Relaxed structures from a DFT study of CH3 adsorbed on Ir(111) precovered with 1.9 (EtCp) per nm²

They can include metastable forms and reference structures, such as a clean host or a free molecule. Learned potentials proposed many of the starting structures, and made any amorphous part.

A slab (C22H30Ir150), relaxed in rev-vdW-DF2 with the first 100 atoms held:
202
Lattice="13.643 0 0 -6.8215 11.8152 0 0 0 30" pbc="T T F"
Ir 1.364 0.788 6
Ir 4.093 0.788 6
Ir 6.821 0.788 6
Ir 9.55 0.788 6
Ir 12.279 0.788 6
Ir 0 3.151 6
Ir 2.729 3.151 6
Ir 5.457 3.151 6
Ir 8.186 3.151 6
Ir 10.914 3.151 6
Ir -1.364 5.514 6
Ir 1.364 5.514 6
Ir 4.093 5.514 6
Ir 6.822 5.514 6
Ir 9.55 5.514 6
Ir -2.729 7.877 6
Ir 0 7.877 6
Ir 2.729 7.877 6
Ir 5.457 7.877 6
Ir 8.186 7.877 6
Ir -4.093 10.24 6
Ir -1.364 10.24 6
Ir 1.364 10.24 6
Ir 4.093 10.24 6
Ir 6.822 10.24 6
Ir 0 0 8.228
Ir 2.729 0 8.228
Ir 5.457 0 8.228
Ir 8.186 0 8.228
Ir 10.914 0 8.228
Ir -1.364 2.363 8.228
Ir 1.364 2.363 8.228
Ir 4.093 2.363 8.228
Ir 6.822 2.363 8.228
Ir 9.55 2.363 8.228
Ir -2.729 4.726 8.228
Ir 0 4.726 8.228
Ir 2.729 4.726 8.228
Ir 5.457 4.726 8.228
Ir 8.186 4.726 8.228
Ir -4.093 7.089 8.228
Ir -1.364 7.089 8.228
Ir 1.364 7.089 8.228
Ir 4.093 7.089 8.228
Ir 6.821 7.089 8.228
Ir -5.457 9.452 8.228
Ir -2.729 9.452 8.228
Ir 0 9.452 8.228
Ir 2.729 9.452 8.228
Ir 5.457 9.452 8.228
Ir 0 1.575 10.456
Ir 2.729 1.575 10.456
Ir 5.457 1.575 10.456
Ir 8.186 1.575 10.456
Ir 10.914 1.575 10.456
Ir -1.364 3.938 10.456
Ir 1.364 3.938 10.456
Ir 4.093 3.938 10.456
Ir 6.822 3.938 10.456
Ir 9.55 3.938 10.456
Ir -2.729 6.301 10.456
Ir 0 6.301 10.456
Ir 2.729 6.301 10.456
Ir 5.457 6.301 10.456
Ir 8.186 6.301 10.456
Ir -4.093 8.665 10.456
Ir -1.364 8.665 10.456
Ir 1.364 8.665 10.456
Ir 4.093 8.665 10.456
Ir 6.821 8.665 10.456
Ir -5.457 11.027 10.456
Ir -2.729 11.027 10.456
Ir 0 11.027 10.456
Ir 2.729 11.027 10.456
Ir 5.457 11.027 10.456
Ir 1.364 0.788 12.684
Ir 4.093 0.788 12.684
Ir 6.821 0.788 12.684
Ir 9.55 0.788 12.684
Ir 12.279 0.788 12.684
Ir 0 3.151 12.684
Ir 2.729 3.151 12.684
Ir 5.457 3.151 12.684
Ir 8.186 3.151 12.684
Ir 10.914 3.151 12.684
Ir -1.364 5.514 12.684
Ir 1.364 5.514 12.684
Ir 4.093 5.514 12.684
Ir 6.822 5.514 12.684
Ir 9.55 5.514 12.684
Ir -2.729 7.877 12.684
Ir 0 7.877 12.684
Ir 2.729 7.877 12.684
Ir 5.457 7.877 12.684
Ir 8.186 7.877 12.684
Ir -4.093 10.24 12.684
Ir -1.364 10.24 12.684
Ir 1.364 10.24 12.684
Ir 4.093 10.24 12.684
Ir 6.822 10.24 12.684
Ir 0 0.015 14.908
Ir 10.923 0.017 14.903
Ir -1.36 2.359 14.912
Ir 1.351 2.35 14.916
Ir 4.096 2.365 14.887
Ir 6.824 2.374 14.906
Ir 9.566 2.356 14.902
Ir -2.723 4.724 14.899
Ir 0.001 4.72 14.901
Ir 2.734 4.738 14.907
Ir 5.475 4.737 14.932
Ir 8.177 4.722 14.905
Ir -4.091 7.092 14.901
Ir -1.358 7.105 14.914
Ir 1.373 7.088 14.899
Ir 4.096 7.087 14.915
Ir 6.813 7.079 14.898
Ir -0.014 9.442 14.905
Ir 2.751 9.444 14.912
Ir 5.447 9.445 14.908
Ir -5.453 9.451 14.902
Ir -2.725 9.453 14.91
Ir -4.079 11.812 14.906
Ir -1.38 11.801 14.905
Ir 1.365 11.813 14.89
Ir 9.537 3.952 17.043
Ir 1.352 8.676 17.049
Ir 6.844 8.679 17.043
Ir -5.467 11.035 17.047
Ir 0.028 11.043 17.043
Ir 5.464 11.018 17.044
Ir 8.182 1.548 17.058
Ir 2.746 1.586 17.07
Ir 5.455 1.583 17.063
Ir 1.395 3.945 17.062
Ir 4.094 3.897 17.054
Ir -1.355 3.966 17.135
Ir -2.733 6.274 17.052
Ir 0.008 6.3 17.065
Ir 8.198 6.291 17.063
Ir -4.117 8.643 17.14
Ir 2.709 11.031 17.06
Ir 6.844 3.911 17.216
Ir 2.696 6.289 17.166
Ir 5.469 6.285 17.249
Ir 0.015 1.566 17.289
Ir 10.879 1.572 17.305
Ir -1.346 8.661 17.281
Ir 4.08 8.692 17.279
Ir -2.739 11.059 17.306
C -1.315 3.421 19.184
C 4.588 6.014 19.232
C 3.198 6.585 19.227
C -3.613 8.886 19.184
C 12.974 1.12 19.327
C -0.164 2.466 19.273
C 11.113 2.561 19.281
C 6.976 3.763 19.329
C 5.568 7.064 19.293
C 3.426 8.074 19.275
C -2.212 8.364 19.267
C 4.837 8.359 19.308
C -1.295 9.472 19.319
C -3.471 10.368 19.282
C 11.475 1.17 19.388
C -2.084 10.747 19.387
H 0.318 6.398 19.506
H 7.79 3.084 19.622
H 4.756 5.014 19.635
H 6.097 0.571 19.717
H 8.688 0.722 19.741
H 3.742 1.576 19.749
H 0.801 2.768 19.685
H 10.174 2.964 19.664
H 6.036 3.358 19.731
H 6.561 6.962 19.733
H -1.996 7.376 19.678
H 2.673 8.746 19.691
H -4.285 10.986 19.667
H 3.891 11 19.69
H -0.125 0.284 19.774
H -1.282 4.319 19.815
H 7.177 4.753 19.764
H -4.371 8.408 19.818
H 5.278 9.253 19.753
H -0.299 9.42 19.762
H 2.242 4.879 20.093
C 5.254 0.079 20.233
C 10.732 0.148 20.227
C 2.301 5.963 20.296
C 0.898 6.536 20.442
C 9.312 0.534 20.631
C 4.209 1.116 20.638
H 0.913 7.615 20.662
H -1.139 11.44 21.148
H 4.517 11.799 21.14
H 4.677 1.919 21.225
H 2.02 11.533 21.2
H 3.413 0.67 21.254
H 9.298 1.436 21.263
H 0.357 6.035 21.259
H 2.829 6.07 21.266

A slab (C22H30Ir150), relaxed in rev-vdW-DF2 with the first 100 atoms held:
202
Lattice="13.643 0 0 -6.8215 11.8152 0 0 0 30" pbc="T T F"
Ir 1.364 0.788 6
Ir 4.093 0.788 6
Ir 6.821 0.788 6
Ir 9.55 0.788 6
Ir 12.279 0.788 6
Ir 0 3.151 6
Ir 2.729 3.151 6
Ir 5.457 3.151 6
Ir 8.186 3.151 6
Ir 10.914 3.151 6
Ir -1.364 5.514 6
Ir 1.364 5.514 6
Ir 4.093 5.514 6
Ir 6.822 5.514 6
Ir 9.55 5.514 6
Ir -2.729 7.877 6
Ir 0 7.877 6
Ir 2.729 7.877 6
Ir 5.457 7.877 6
Ir 8.186 7.877 6
Ir -4.093 10.24 6
Ir -1.364 10.24 6
Ir 1.364 10.24 6
Ir 4.093 10.24 6
Ir 6.822 10.24 6
Ir 0 0 8.228
Ir 2.729 0 8.228
Ir 5.457 0 8.228
Ir 8.186 0 8.228
Ir 10.914 0 8.228
Ir -1.364 2.363 8.228
Ir 1.364 2.363 8.228
Ir 4.093 2.363 8.228
Ir 6.822 2.363 8.228
Ir 9.55 2.363 8.228
Ir -2.729 4.726 8.228
Ir 0 4.726 8.228
Ir 2.729 4.726 8.228
Ir 5.457 4.726 8.228
Ir 8.186 4.726 8.228
Ir -4.093 7.089 8.228
Ir -1.364 7.089 8.228
Ir 1.364 7.089 8.228
Ir 4.093 7.089 8.228
Ir 6.821 7.089 8.228
Ir -5.457 9.452 8.228
Ir -2.729 9.452 8.228
Ir 0 9.452 8.228
Ir 2.729 9.452 8.228
Ir 5.457 9.452 8.228
Ir 0 1.575 10.456
Ir 2.729 1.575 10.456
Ir 5.457 1.575 10.456
Ir 8.186 1.575 10.456
Ir 10.914 1.575 10.456
Ir -1.364 3.938 10.456
Ir 1.364 3.938 10.456
Ir 4.093 3.938 10.456
Ir 6.822 3.938 10.456
Ir 9.55 3.938 10.456
Ir -2.729 6.301 10.456
Ir 0 6.301 10.456
Ir 2.729 6.301 10.456
Ir 5.457 6.301 10.456
Ir 8.186 6.301 10.456
Ir -4.093 8.665 10.456
Ir -1.364 8.665 10.456
Ir 1.364 8.665 10.456
Ir 4.093 8.665 10.456
Ir 6.821 8.665 10.456
Ir -5.457 11.027 10.456
Ir -2.729 11.027 10.456
Ir 0 11.027 10.456
Ir 2.729 11.027 10.456
Ir 5.457 11.027 10.456
Ir 1.364 0.788 12.684
Ir 4.093 0.788 12.684
Ir 6.821 0.788 12.684
Ir 9.55 0.788 12.684
Ir 12.279 0.788 12.684
Ir 0 3.151 12.684
Ir 2.729 3.151 12.684
Ir 5.457 3.151 12.684
Ir 8.186 3.151 12.684
Ir 10.914 3.151 12.684
Ir -1.364 5.514 12.684
Ir 1.364 5.514 12.684
Ir 4.093 5.514 12.684
Ir 6.822 5.514 12.684
Ir 9.55 5.514 12.684
Ir -2.729 7.877 12.684
Ir 0 7.877 12.684
Ir 2.729 7.877 12.684
Ir 5.457 7.877 12.684
Ir 8.186 7.877 12.684
Ir -4.093 10.24 12.684
Ir -1.364 10.24 12.684
Ir 1.364 10.24 12.684
Ir 4.093 10.24 12.684
Ir 6.822 10.24 12.684
Ir 5.462 0.009 14.907
Ir 10.917 0 14.909
Ir 1.36 2.368 14.9
Ir 4.105 2.357 14.898
Ir 6.817 2.354 14.906
Ir 9.565 2.362 14.921
Ir 12.262 2.355 14.909
Ir -2.726 4.733 14.897
Ir 0.001 4.747 14.905
Ir 2.727 4.749 14.905
Ir 5.461 4.726 14.878
Ir 8.184 4.739 14.914
Ir -4.095 7.092 14.911
Ir -1.363 7.078 14.934
Ir 1.363 7.09 14.912
Ir 4.078 7.083 14.911
Ir 6.84 7.082 14.907
Ir -5.441 9.44 14.905
Ir -2.738 9.444 14.919
Ir 0.005 9.445 14.901
Ir 2.726 9.453 14.912
Ir 5.46 9.466 14.918
Ir -4.089 11.808 14.882
Ir 1.372 11.813 14.895
Ir 6.801 11.801 14.905
Ir 0.04 1.589 17.049
Ir 1.365 3.901 17.044
Ir 4.131 8.64 17.039
Ir -1.361 8.709 17.04
Ir 6.811 8.675 17.043
Ir 2.725 1.573 17.061
Ir 8.159 1.584 17.051
Ir -1.373 3.946 17.06
Ir 4.111 3.927 17.055
Ir 6.801 3.932 17.071
Ir 9.546 3.925 17.057
Ir -2.732 6.283 17.137
Ir 5.453 6.272 17.058
Ir 1.357 8.686 17.14
Ir -5.435 11.048 17.06
Ir -0.001 11.036 17.063
Ir 2.709 11.033 17.133
Ir -2.737 11.051 17.078
Ir 5.452 1.582 17.246
Ir 10.908 1.612 17.294
Ir -0.006 6.289 17.274
Ir 2.769 6.28 17.302
Ir 8.15 6.28 17.302
Ir -4.095 8.695 17.29
Ir 5.477 11.017 17.281
C -3.211 6.582 19.189
C 1.381 8.114 19.186
C 3.195 11.303 19.185
C 10.208 0.967 19.278
C 0.649 5.835 19.318
C 9.059 5.998 19.281
C 0.201 7.2 19.264
C 2.567 7.208 19.279
C -3.425 8.064 19.275
C 8.807 8.343 19.322
C 4.578 10.735 19.27
C 5.535 11.808 19.317
C 11.611 1.293 19.356
C 5.456 1.596 19.364
C 2.147 5.829 19.359
C 8.065 7.04 19.36
H 6.14 0.816 19.73
H 4.44 1.393 19.734
H 9.425 1.613 19.682
H 5.791 2.578 19.728
H 8.895 4.995 19.683
H -0.747 7.544 19.675
H 3.517 7.552 19.695
H -2.673 8.739 19.689
H 4.765 9.741 19.681
H -0.451 2.661 19.83
H 2.556 3.772 19.832
H 0.075 5.021 19.765
H -2.443 6.137 19.836
H 6.065 7.67 19.816
H 1.365 9 19.833
H -5.26 9.244 19.77
H 2.421 10.862 19.826
H 6.529 11.724 19.763
H 11.566 3.357 19.925
H 3.959 4.835 19.93
H 6.332 5.928 19.946
C 12.157 2.453 20.154
C 2.881 4.776 20.155
C 6.789 6.909 20.158
C 12.124 2.163 21.662
C 2.643 4.949 21.662
C 7.046 7.061 21.664
H 12.723 1.274 21.91
H 1.574 4.87 21.911
H 7.479 8.045 21.901
H 11.095 1.985 22.009
H 2.996 5.934 22.009
H 7.745 6.29 22.024
H -1.109 3.012 22.23
H 3.18 4.175 22.229
H 6.108 6.959 22.23

A slab (C22H30Ir150), relaxed in rev-vdW-DF2 with the first 100 atoms held:
202
Lattice="13.643 0 0 -6.8215 11.8152 0 0 0 30" pbc="T T F"
Ir 1.364 0.788 6
Ir 4.093 0.788 6
Ir 6.821 0.788 6
Ir 9.55 0.788 6
Ir 12.279 0.788 6
Ir 0 3.151 6
Ir 2.729 3.151 6
Ir 5.457 3.151 6
Ir 8.186 3.151 6
Ir 10.914 3.151 6
Ir -1.364 5.514 6
Ir 1.364 5.514 6
Ir 4.093 5.514 6
Ir 6.822 5.514 6
Ir 9.55 5.514 6
Ir -2.729 7.877 6
Ir 0 7.877 6
Ir 2.729 7.877 6
Ir 5.457 7.877 6
Ir 8.186 7.877 6
Ir -4.093 10.24 6
Ir -1.364 10.24 6
Ir 1.364 10.24 6
Ir 4.093 10.24 6
Ir 6.822 10.24 6
Ir 0 0 8.228
Ir 2.729 0 8.228
Ir 5.457 0 8.228
Ir 8.186 0 8.228
Ir 10.914 0 8.228
Ir -1.364 2.363 8.228
Ir 1.364 2.363 8.228
Ir 4.093 2.363 8.228
Ir 6.822 2.363 8.228
Ir 9.55 2.363 8.228
Ir -2.729 4.726 8.228
Ir 0 4.726 8.228
Ir 2.729 4.726 8.228
Ir 5.457 4.726 8.228
Ir 8.186 4.726 8.228
Ir -4.093 7.089 8.228
Ir -1.364 7.089 8.228
Ir 1.364 7.089 8.228
Ir 4.093 7.089 8.228
Ir 6.821 7.089 8.228
Ir -5.457 9.452 8.228
Ir -2.729 9.452 8.228
Ir 0 9.452 8.228
Ir 2.729 9.452 8.228
Ir 5.457 9.452 8.228
Ir 0 1.575 10.456
Ir 2.729 1.575 10.456
Ir 5.457 1.575 10.456
Ir 8.186 1.575 10.456
Ir 10.914 1.575 10.456
Ir -1.364 3.938 10.456
Ir 1.364 3.938 10.456
Ir 4.093 3.938 10.456
Ir 6.822 3.938 10.456
Ir 9.55 3.938 10.456
Ir -2.729 6.301 10.456
Ir 0 6.301 10.456
Ir 2.729 6.301 10.456
Ir 5.457 6.301 10.456
Ir 8.186 6.301 10.456
Ir -4.093 8.665 10.456
Ir -1.364 8.665 10.456
Ir 1.364 8.665 10.456
Ir 4.093 8.665 10.456
Ir 6.821 8.665 10.456
Ir -5.457 11.027 10.456
Ir -2.729 11.027 10.456
Ir 0 11.027 10.456
Ir 2.729 11.027 10.456
Ir 5.457 11.027 10.456
Ir 1.364 0.788 12.684
Ir 4.093 0.788 12.684
Ir 6.821 0.788 12.684
Ir 9.55 0.788 12.684
Ir 12.279 0.788 12.684
Ir 0 3.151 12.684
Ir 2.729 3.151 12.684
Ir 5.457 3.151 12.684
Ir 8.186 3.151 12.684
Ir 10.914 3.151 12.684
Ir -1.364 5.514 12.684
Ir 1.364 5.514 12.684
Ir 4.093 5.514 12.684
Ir 6.822 5.514 12.684
Ir 9.55 5.514 12.684
Ir -2.729 7.877 12.684
Ir 0 7.877 12.684
Ir 2.729 7.877 12.684
Ir 5.457 7.877 12.684
Ir 8.186 7.877 12.684
Ir -4.093 10.24 12.684
Ir -1.364 10.24 12.684
Ir 1.364 10.24 12.684
Ir 4.093 10.24 12.684
Ir 6.822 10.24 12.684
Ir 0 0.014 14.907
Ir 10.923 0.017 14.903
Ir 1.351 2.35 14.916
Ir -1.36 2.359 14.912
Ir 4.096 2.365 14.887
Ir 6.824 2.374 14.907
Ir 9.566 2.356 14.902
Ir -2.724 4.724 14.899
Ir 0 4.72 14.902
Ir 2.734 4.736 14.904
Ir 5.475 4.736 14.932
Ir 8.176 4.723 14.906
Ir -4.091 7.092 14.903
Ir -1.359 7.105 14.913
Ir 1.372 7.087 14.9
Ir 4.097 7.088 14.91
Ir 6.811 7.078 14.901
Ir -0.014 9.442 14.906
Ir 2.749 9.445 14.912
Ir 5.447 9.445 14.908
Ir -5.453 9.451 14.902
Ir -2.725 9.452 14.912
Ir -4.078 11.811 14.906
Ir -1.38 11.801 14.905
Ir 1.365 11.814 14.89
Ir 9.536 3.952 17.044
Ir 1.349 8.675 17.05
Ir 6.843 8.679 17.044
Ir -5.467 11.034 17.047
Ir 0.027 11.043 17.043
Ir 5.466 11.019 17.044
Ir 8.182 1.549 17.059
Ir 2.747 1.586 17.07
Ir 5.455 1.583 17.064
Ir 1.394 3.948 17.06
Ir 4.094 3.897 17.054
Ir -1.353 3.968 17.136
Ir -2.732 6.274 17.053
Ir 0.009 6.301 17.067
Ir 2.701 6.295 17.144
Ir 8.197 6.291 17.065
Ir -4.117 8.643 17.14
Ir 2.709 11.033 17.06
Ir 6.843 3.913 17.218
Ir 0.016 1.567 17.287
Ir 10.88 1.574 17.304
Ir 5.466 6.286 17.257
Ir -1.345 8.657 17.283
Ir 4.083 8.695 17.272
Ir -2.738 11.057 17.309
C -1.307 3.421 19.185
C 4.541 6.01 19.245
C 3.162 6.599 19.206
C -3.613 8.886 19.185
C 12.974 1.118 19.325
C -0.16 2.462 19.273
C 11.118 2.565 19.282
C 6.964 3.77 19.332
C 5.533 7.049 19.304
C 3.404 8.084 19.257
C -2.215 8.357 19.268
C 4.817 8.354 19.308
C -1.291 9.459 19.323
C -3.463 10.367 19.285
C 11.475 1.172 19.387
C -2.074 10.739 19.39
H 7.774 3.089 19.629
H 4.698 5.004 19.637
H 6.113 0.558 19.72
H 8.688 0.727 19.738
H 0.807 2.76 19.685
H 10.18 2.97 19.665
H 6.02 3.37 19.73
H -2.003 7.366 19.673
H 2.646 8.756 19.67
H -4.273 10.988 19.672
H 3.89 11.004 19.69
H -0.127 0.28 19.771
H 3.76 1.571 19.756
H -1.269 4.319 19.815
H 7.166 4.761 19.766
H 6.52 6.938 19.756
H -4.373 8.411 19.819
H 5.264 9.242 19.757
H -0.296 9.399 19.769
H 2.036 4.95 19.989
H 1.161 6.481 19.981
C 5.268 0.068 20.236
C 10.731 0.153 20.227
C 2.148 6.03 20.189
C 9.312 0.541 20.63
C 4.227 1.108 20.643
H 4.515 11.804 21.141
H 4.698 1.909 21.232
H -1.124 11.427 21.151
H 2.018 11.54 21.199
H 3.43 0.663 21.26
H 9.298 1.443 21.26
C 2.546 6.261 21.652
H 3.514 5.79 21.882
H 2.635 7.335 21.879
H 1.794 5.836 22.334

A slab (C22H30Ir150), relaxed in rev-vdW-DF2 with the first 100 atoms held:
202
Lattice="13.643 0 0 -6.8215 11.8152 0 0 0 30" pbc="T T F"
Ir 1.364 0.788 6
Ir 4.093 0.788 6
Ir 6.821 0.788 6
Ir 9.55 0.788 6
Ir 12.279 0.788 6
Ir 0 3.151 6
Ir 2.729 3.151 6
Ir 5.457 3.151 6
Ir 8.186 3.151 6
Ir 10.914 3.151 6
Ir -1.364 5.514 6
Ir 1.364 5.514 6
Ir 4.093 5.514 6
Ir 6.822 5.514 6
Ir 9.55 5.514 6
Ir -2.729 7.877 6
Ir 0 7.877 6
Ir 2.729 7.877 6
Ir 5.457 7.877 6
Ir 8.186 7.877 6
Ir -4.093 10.24 6
Ir -1.364 10.24 6
Ir 1.364 10.24 6
Ir 4.093 10.24 6
Ir 6.822 10.24 6
Ir 0 0 8.228
Ir 2.729 0 8.228
Ir 5.457 0 8.228
Ir 8.186 0 8.228
Ir 10.914 0 8.228
Ir -1.364 2.363 8.228
Ir 1.364 2.363 8.228
Ir 4.093 2.363 8.228
Ir 6.822 2.363 8.228
Ir 9.55 2.363 8.228
Ir -2.729 4.726 8.228
Ir 0 4.726 8.228
Ir 2.729 4.726 8.228
Ir 5.457 4.726 8.228
Ir 8.186 4.726 8.228
Ir -4.093 7.089 8.228
Ir -1.364 7.089 8.228
Ir 1.364 7.089 8.228
Ir 4.093 7.089 8.228
Ir 6.821 7.089 8.228
Ir -5.457 9.452 8.228
Ir -2.729 9.452 8.228
Ir 0 9.452 8.228
Ir 2.729 9.452 8.228
Ir 5.457 9.452 8.228
Ir 0 1.575 10.456
Ir 2.729 1.575 10.456
Ir 5.457 1.575 10.456
Ir 8.186 1.575 10.456
Ir 10.914 1.575 10.456
Ir -1.364 3.938 10.456
Ir 1.364 3.938 10.456
Ir 4.093 3.938 10.456
Ir 6.822 3.938 10.456
Ir 9.55 3.938 10.456
Ir -2.729 6.301 10.456
Ir 0 6.301 10.456
Ir 2.729 6.301 10.456
Ir 5.457 6.301 10.456
Ir 8.186 6.301 10.456
Ir -4.093 8.665 10.456
Ir -1.364 8.665 10.456
Ir 1.364 8.665 10.456
Ir 4.093 8.665 10.456
Ir 6.821 8.665 10.456
Ir -5.457 11.027 10.456
Ir -2.729 11.027 10.456
Ir 0 11.027 10.456
Ir 2.729 11.027 10.456
Ir 5.457 11.027 10.456
Ir 1.364 0.788 12.684
Ir 4.093 0.788 12.684
Ir 6.821 0.788 12.684
Ir 9.55 0.788 12.684
Ir 12.279 0.788 12.684
Ir 0 3.151 12.684
Ir 2.729 3.151 12.684
Ir 5.457 3.151 12.684
Ir 8.186 3.151 12.684
Ir 10.914 3.151 12.684
Ir -1.364 5.514 12.684
Ir 1.364 5.514 12.684
Ir 4.093 5.514 12.684
Ir 6.822 5.514 12.684
Ir 9.55 5.514 12.684
Ir -2.729 7.877 12.684
Ir 0 7.877 12.684
Ir 2.729 7.877 12.684
Ir 5.457 7.877 12.684
Ir 8.186 7.877 12.684
Ir -4.093 10.24 12.684
Ir -1.364 10.24 12.684
Ir 1.364 10.24 12.684
Ir 4.093 10.24 12.684
Ir 6.822 10.24 12.684
Ir -1.358 2.381 14.907
Ir 1.361 2.379 14.906
Ir 4.093 2.361 14.879
Ir 6.822 2.376 14.899
Ir 9.555 2.367 14.881
Ir -2.716 4.72 14.92
Ir -0.001 4.724 14.912
Ir 2.718 4.718 14.912
Ir 5.468 4.726 14.906
Ir 8.176 4.726 14.907
Ir -4.088 7.095 14.9
Ir -1.357 7.097 14.933
Ir 1.36 7.086 14.897
Ir 4.086 7.101 14.916
Ir 6.823 7.096 14.894
Ir -5.456 9.449 14.914
Ir -0.019 9.441 14.905
Ir 2.745 9.441 14.911
Ir -2.728 9.453 14.913
Ir 5.455 9.453 14.908
Ir -4.081 11.807 14.913
Ir -1.385 11.801 14.907
Ir 1.361 11.812 14.899
Ir 4.115 11.804 14.905
Ir 6.809 11.812 14.919
Ir 0.001 1.564 17.049
Ir -2.765 6.277 17.041
Ir 0.03 11.047 17.044
Ir -5.457 11.07 17.039
Ir 2.696 11.055 17.048
Ir 2.751 1.593 17.064
Ir 5.461 1.597 17.06
Ir 8.19 1.575 17.065
Ir 10.883 1.584 17.06
Ir 4.107 3.925 17.063
Ir 9.536 3.92 17.074
Ir 0.016 6.314 17.132
Ir 2.745 6.304 17.056
Ir 5.462 6.273 17.05
Ir 8.18 6.297 17.065
Ir -4.105 8.646 17.132
Ir 6.828 8.648 17.132
Ir 1.359 8.66 17.057
Ir 6.819 3.937 17.239
Ir -1.395 3.923 17.311
Ir 1.394 3.927 17.285
Ir 4.062 8.643 17.289
Ir -1.351 8.676 17.279
Ir 5.453 11.049 17.281
Ir -2.739 11.08 17.313
C 0.026 5.763 19.187
C -3.628 8.924 19.18
C 6.35 8.934 19.182
C 0.769 3.488 19.325
C -1.158 4.85 19.284
C 1.212 4.854 19.272
C 4.982 8.343 19.271
C -2.237 8.384 19.261
C -1.299 9.473 19.32
C -3.463 10.405 19.283
C 6.132 10.413 19.271
C 4.719 10.685 19.313
C -0.729 3.476 19.367
C 6.811 3.946 19.357
C 3.983 9.38 19.351
C -2.069 10.76 19.389
H 6.17 0.528 19.739
H 3.861 1.631 19.709
H 7.309 3.038 19.73
H 5.774 3.972 19.722
H 7.351 4.833 19.72
H -2.11 5.182 19.706
H 2.172 5.197 19.663
H 4.826 7.336 19.668
H -2.043 7.396 19.678
H -4.262 11.035 19.68
H 6.889 11.079 19.689
H 1.348 2.675 19.77
H 0.041 6.654 19.83
H -4.382 8.45 19.82
H 7.124 8.492 19.823
H -0.308 9.4 19.773
H 2.001 10.039 19.831
H 4.278 11.578 19.76
H 12.566 1.431 19.874
H 2.236 8.286 19.932
H 11.122 2.45 19.952
C 5.294 0.077 20.238
C 12.201 2.424 20.181
C 2.711 9.257 20.155
C 4.287 1.161 20.612
H 3.46 0.753 21.215
H 4.777 1.951 21.2
H -1.14 11.425 21.166
C -1.209 2.627 21.685
C 2.984 9.384 21.66
H -0.137 2.589 21.933
H 3.441 10.355 21.902
H -1.598 3.601 22.017
H 3.669 8.594 22.006
H 2.049 9.3 22.234
H 11.926 1.843 22.265
